Relaxed surfaces of LiNb10O18 (P21/c)

Miller indices refer to the conventional cell with roughly a = 7.9 Å, b = 9.5 Å, c = 10.4 Å, beta = 110.5°. A slab's termination, or an adsorbate's site, needn't be the most stable one. Unless it was free, the lattice is the bulk crystal's, which may come from another functional.

A (011) slab (4 Li, 40 Nb and 72 O atoms), relaxed in r2SCAN with the first 40 atoms held:
116
Lattice="7.8947 0 0 3.541 13.4286 0 0 0 28.2055" pbc="T T F"
Nb 6.27 3.986 11.705
O 5.352 12.048 11.865
O 5.598 1.928 12.103
O 7.369 8.614 12.074
O 1.639 5.21 12.215
Nb 0.948 3.254 12.432
O 2.223 7.804 12.704
Nb 9.113 9.589 12.665
O 8.026 11.427 12.702
O 4.314 4.36 12.818
Nb 3.252 6.06 12.778
O 0.453 1.281 12.899
Nb 3.978 2.43 13.035
O 4.98 7.141 13.43
O 2.864 10.67 13.427
O 3.21 0.541 13.547
O 7.271 3.971 13.504
Nb 6.414 11.971 13.564
O 5.626 10.265 14.045
Li 7.895 6.57 14.103
Li 9.665 13.285 14.103
O 2.269 2.876 14.16
Nb 1.481 1.17 14.641
O 8.519 9.17 14.701
O 4.685 12.6 14.659
O 5.031 2.471 14.778
O 2.914 6 14.776
Nb 3.916 10.711 15.171
O 7.442 11.86 15.306
Nb 4.643 7.081 15.428
O 3.581 8.781 15.388
O 7.763 1.714 15.503
Nb 6.677 3.552 15.541
O 5.671 5.337 15.501
Nb 6.947 9.887 15.774
O 6.256 7.931 15.99
O 8.421 4.527 16.131
O 10.191 11.213 16.103
O 2.543 1.093 16.34
Nb 9.519 9.155 16.501
O 5.55 8.285 6.75
O 4.409 5.697 7.688
O 8.501 2.528 8.023
O 8.661 9.428 8.12
Nb 4.963 7.534 8.154
O 6.466 12.958 8.23
Li 7.936 0.719 8.276
O 3.654 2.267 8.434
Nb 3.878 4.182 8.69
O 7.39 5.246 8.669
O 3.468 8.581 8.74
Nb 10.19 10.367 8.82
O 9.185 12.217 8.775
Nb 4.49 0.438 8.86
Nb 7.002 3.37 8.964
O 6.232 1.389 9.125
O 4.097 11.363 9.389
O 2.254 4.624 9.469
O 6.18 7.892 9.613
Nb 1.573 2.585 9.779
Nb 8.067 9.058 9.917
Nb 5.661 12.272 9.915
O 1.018 0.606 9.995
O 5.138 4.041 10.002
O 6.921 10.789 10.003
O 9.011 7.265 10.11
Nb 8.373 5.255 10.363
O 3.909 0.047 10.569
Nb 2.723 8.317 10.722
Nb 8.732 11.671 10.764
O 4.043 6.585 11.045
Nb 7.309 1.367 11.116
O 2.732 2.55 11.493
O 6.776 5.955 11.512
O 4.528 9.212 11.451
Nb 3.399 10.941 11.473
O 10.296 12.747 11.489
Nb 5.763 7.716 11.617
Nb 2.145 5.441 16.578
O 5.482 0.384 16.719
Nb 4.496 2.198 16.736
O 9 7.183 16.689
O 5.152 10.574 16.705
O 3.378 3.937 16.769
Nb 8.479 11.761 17.124
O 3.849 6.551 17.167
Nb 7.059 1.449 17.426
Nb 5.179 4.819 17.478
O 3.959 13.068 17.631
Nb 7.395 7.903 17.8
O 6.825 12.513 18.13
O 0.967 2.302 18.188
Nb 7.757 4.021 18.196
O 6.783 5.87 18.198
O 2.731 9.049 18.221
Nb 2.275 0.806 18.33
Nb 6.319 10.574 18.455
O 1.703 5.271 18.6
O 5.608 8.506 18.682
O 3.807 1.799 18.792
O 9.627 11.628 19.002
Nb 8.733 9.745 19.278
Nb 11.239 12.694 19.326
O 6.614 0.93 19.423
Nb 5.628 2.775 19.374
O 4.451 4.556 19.49
Nb 4.019 8.985 19.501
O 8.309 7.793 19.576
O 4.247 10.872 19.799
O 1.412 0.163 19.947
Nb 2.96 5.638 20.014
O 7.128 3.859 20.057
Li 7.503 6.047 20.078
O 7.195 10.403 20.2
O 3.547 7.444 20.521
O 2.23 4.982 21.409

A (011) slab (4 Li, 40 Nb and 72 O atoms), relaxed in r2SCAN with the first 45 atoms held:
116
Lattice="7.8947 0 0 3.541 13.4286 0 0 0 27.7246" pbc="T T F"
O 1.811 5.189 11.327
O 3.828 1.756 11.536
O 5.598 8.498 11.564
O 9.534 11.781 11.677
Nb 8.843 9.824 11.893
Nb 5.572 2.73 12.126
O 6.577 0.946 12.166
O 4.485 4.569 12.164
Nb 11.146 12.631 12.239
O 4.314 10.931 12.28
O 8.348 7.851 12.361
Nb 3.978 9 12.496
O 1.439 0.283 12.891
O 7.218 3.812 12.889
Nb 2.873 5.113 13.026
O 3.21 7.112 13.008
O 7.271 10.541 12.966
O 2.085 3.407 13.507
Li 6.124 6.427 13.564
O 10.163 9.446 13.622
Li 7.895 13.141 13.564
O 9.039 5.741 14.121
Nb 9.376 7.741 14.103
O 4.978 2.312 14.163
O 5.031 9.042 14.24
O 10.809 12.57 14.237
Nb 8.27 3.853 14.632
O 7.935 1.923 14.849
O 3.901 5.002 14.768
Nb 1.102 0.222 14.89
O 7.763 8.285 14.965
Nb 6.677 10.123 15.002
O 5.671 11.907 14.963
Nb 3.405 3.029 15.236
O 2.715 1.072 15.452
O 6.65 4.355 15.564
O 8.421 11.097 15.593
O 2.543 7.664 15.802
Nb 5.978 2.297 15.962
Nb 10.041 12.018 16.114
O 5.447 0.332 16.193
O 1.61 3.74 16.15
O 5.5 6.969 16.176
Nb 4.5 8.769 16.2
O 3.381 10.498 16.195
O 4.415 12.234 6.962
O 8.586 9.291 7.482
O 5.118 2.6 7.566
Nb 1.325 0.517 7.743
O 2.942 6.139 7.723
O 3.671 8.893 7.933
O 7.834 1.725 8.096
Nb 3.893 10.826 8.167
O 7.351 11.852 8.173
Nb 6.656 3.529 8.28
O 5.639 5.376 8.258
Nb 4.541 7.043 8.362
Nb 7.036 9.924 8.419
O 6.168 8.049 8.694
O 8.465 4.494 8.872
O 10.171 11.23 8.973
O 2.61 1.008 9.061
Nb 9.482 9.157 9.205
Nb 2.102 5.47 9.34
Nb 4.521 2.216 9.355
O 3.387 3.971 9.477
O 5.154 10.658 9.476
O 5.463 0.422 9.56
O 8.994 7.203 9.556
Nb 8.367 11.829 9.83
O 3.944 6.63 10.051
Nb 7.08 1.45 10.172
Nb 5.192 4.81 10.229
Nb 7.329 7.938 10.552
O 4.038 13.155 10.58
O 0.99 2.335 10.901
Nb 7.758 4.08 10.931
O 6.771 5.88 10.946
O 2.755 9.139 10.973
O 6.771 12.525 11.004
Nb 2.235 0.847 11.082
Nb 6.276 10.534 11.205
Nb 4.948 4.904 16.56
O 3.848 13.117 16.621
Nb 7.068 8.018 16.9
Nb 5.175 11.392 16.944
O 8.361 6.236 17.075
Nb 3.795 1.108 17.326
O 8.885 8.916 17.634
O 7.124 2.211 17.67
O 3.344 5.693 17.678
Nb 7.747 10.62 17.659
O 6.738 12.445 17.691
Nb 2.259 7.424 17.774
Nb 2.776 3.659 17.889
O 9.596 11.804 18.077
O 2.087 1.777 18.332
O 3.828 8.354 18.269
O 6.045 4.914 18.462
Nb 5.286 2.883 18.749
Nb 7.801 5.777 18.767
Nb 5.663 9.326 18.842
O 6.638 7.499 18.885
O 4.449 11.028 18.926
O 4.774 0.953 19.046
O 8.787 4.127 19.04
Nb 8.151 2.175 19.188
Li 4.369 5.552 19.39
O 9.313 6.815 19.418
O 7.139 10.42 19.525
Nb 10.882 12.104 19.518
O 3.812 3.786 19.636
Li 7.4 12.709 19.564
O 0.231 0.355 19.861
O 6.833 2.785 20.297
O 10.21 11.471 20.957

A (11-1) slab (4 Li, 40 Nb and 72 O atoms), relaxed in r2SCAN with the first 40 atoms held:
116
Lattice="10.5381 0 0 3.2616 11.8288 0 0 0 26.3443" pbc="T T F"
O 4.519 7.412 11.303
Nb 8.009 11.753 11.328
O 8.157 1.368 11.403
Nb 5.692 5.763 11.429
O 4.8 10.321 11.434
O 4.121 4.566 11.774
Nb 3.282 9.025 11.839
Nb 2 0.496 11.912
O 12.269 7.83 11.932
O 12.564 10.544 11.857
O 5.369 1.865 11.97
O 11.885 4.916 12.1
Nb 10.678 6.563 12.262
O 9.902 11.342 12.387
O 2.463 2.409 12.596
O 9.363 8.292 12.62
O 9.108 5.315 12.73
Nb 6.92 1.463 13.099
O 6.883 11.561 13.074
Li 10.161 2.825 13.172
Nb 2.865 4.187 13.245
Li 6.523 8.739 13.172
O 6.163 5.918 13.271
O 0.676 0.335 13.614
O 7.322 3.241 13.749
O 3.684 9.187 13.724
O 3.145 6.137 13.957
Nb 12.907 10.915 14.082
O 8.438 0.734 14.245
O 4.416 3.785 14.375
Nb 7.785 5.154 14.432
O 11.316 9.649 14.413
O 11.021 6.935 14.487
Nb 9.765 8.454 14.506
O 5.664 1.084 14.57
O 1.628 4.282 14.942
O 8.247 7.158 14.91
Nb 7.354 11.716 14.916
Nb 5.038 5.726 15.016
O 8.528 10.067 15.041
O 3.072 1.497 7.584
O 5.12 7.894 7.886
Nb 6.773 8.827 7.92
O 11.076 7.787 7.978
O 7.319 10.692 8.021
O 10.884 4.856 8.116
O 10.461 2.042 8.206
Li 10.054 9.338 8.157
Nb 9.733 6.343 8.388
O 8.441 8.108 8.456
O 4.675 11.409 8.725
Nb 4.554 0.738 8.754
Nb 1.68 1.485 8.787
O 7.997 5.186 8.753
O 7.77 2.497 8.865
O 5.053 2.657 9.206
O 5.28 5.458 9.244
Nb 6.556 3.979 9.318
Nb 4.154 7.075 9.394
O 12.164 11.791 9.372
O 2.513 6.134 9.505
O 6.14 0.018 9.749
Nb 9.325 1.839 9.698
O 2.201 3.201 9.754
O 3.052 8.774 9.804
Nb 5.99 10.498 9.763
Nb 11.663 7.697 9.857
Nb 11.402 4.906 10.012
O 10.476 9.43 10.117
O 9.841 3.588 10.555
Nb 8.904 8.093 10.643
O 0.548 1.169 10.743
Nb 3.704 2.508 10.843
Nb 8.719 5.292 10.78
Nb 11.048 11.219 10.775
O 7.634 9.833 10.929
O 7.286 6.897 10.988
O 6.976 4.073 11.204
O 2.803 1.578 15.154
O 5.76 10.578 15.357
Nb 6.018 3.153 15.535
O 9.324 4.461 15.502
O 5.423 7.636 15.452
Nb 1.064 0.345 15.577
Nb 2.025 6.224 15.629
Nb 4.112 9.372 15.739
O 10.475 2.034 15.818
O 2.535 8.063 16.107
Nb 8.902 0.733 16.307
O 9.957 8.704 16.537
Nb 11.916 9.731 16.534
O 7.581 2.405 16.567
O 3.69 5.635 16.575
Nb 7.108 7.076 16.573
Nb 10.915 3.809 16.704
O 10.512 11.348 16.832
Nb 8.874 10.431 16.941
Nb 3.176 1.697 17.043
O 11.406 5.672 16.991
O 4.461 0.218 17.102
Nb 7.948 4.362 17.124
O 4.698 2.995 17.158
O 1.945 3.141 17.531
O 1.747 0.488 17.605
O 8.415 6.232 17.57
Nb 5.355 4.856 17.711
O 4.664 9.527 17.891
Nb 3.272 11.116 17.97
O 9.67 3.618 18.08
O 9.376 0.819 18.264
O 5.807 6.844 18.369
O 7.845 9.571 18.411
O 12.418 9.796 18.378
Nb 6.169 8.689 18.543
O 6.762 4.103 18.766
Li 8.601 2.338 18.953
